Relaxed surfaces of CaYNi (Cmcm)

Miller indices refer to the conventional cell with roughly a = 3.8 Å, b = 21.3 Å, c = 4.0 Å. A slab's termination, or an adsorbate's site, needn't be the most stable one. Unless it was free, the lattice is the bulk crystal's, which may come from another functional.

A (010) slab with CH3 added as an adsorbate (CCa4H3Ni4Y4), relaxed in RPBE with the first 6 atoms held:
16
Lattice="3.8516 4.0544 0 -3.8516 4.0544 0 0 0 23.3306" pbc="T T F"
Ca 0 1.014 6.472
Ca 0 5.068 6.472
Y -1.926 3.041 8.961
Y 1.926 3.041 8.961
Ni 0 1.014 9.643
Ni 0 5.068 9.643
Ni 0.057 3.041 11.19
Ni -0.054 7.096 11.189
Y -1.924 5.006 11.883
Y 1.928 5.131 11.883
Ca 0.176 3.042 14.497
Ca -0.174 7.097 14.506
C 1.867 3.05 16.37
H 1.307 3.939 16.742
H 1.31 2.164 16.752
H 2.779 3.056 17.006

A (010) slab with CH3 added as an adsorbate (CCa4H3Ni4Y4), relaxed in RPBE with the first 6 atoms held:
16
Lattice="3.8516 4.0544 0 -3.8516 4.0544 0 0 0 23.3306" pbc="T T F"
Ca 0 1.014 6.472
Ca 0 5.068 6.472
Y -1.926 3.041 8.961
Y 1.926 3.041 8.961
Ni 0 1.014 9.643
Ni 0 5.068 9.643
Ni -0.056 3.042 11.19
Ni 0.056 7.096 11.19
Y 1.926 5.006 11.885
Y -1.926 5.132 11.881
Ca -0.177 3.043 14.502
Ca 0.177 7.097 14.502
C -1.926 3.133 16.385
H -1.926 2.123 16.85
H -2.786 3.658 16.861
H -1.066 3.658 16.861

A (010) slab with CH3 added as an adsorbate (CCa4H3Ni4Y4), relaxed in RPBE with the first 6 atoms held:
16
Lattice="3.8516 4.0544 0 -3.8516 4.0544 0 0 0 23.3306" pbc="T T F"
Ca 0 1.014 6.472
Ca 0 5.068 6.472
Y -1.926 3.041 8.961
Y 1.926 3.041 8.961
Ni 0 1.014 9.643
Ni 0 5.068 9.643
Ni 0 3.001 11.183
Ni 0 7.139 11.189
Y -1.868 5.069 11.884
Y 1.868 5.069 11.884
Ca 0 2.816 14.491
Ca 0 7.333 14.502
C 0 1.086 16.347
H -0.888 1.639 16.731
H 0.888 1.639 16.731
H 0 0.168 16.975
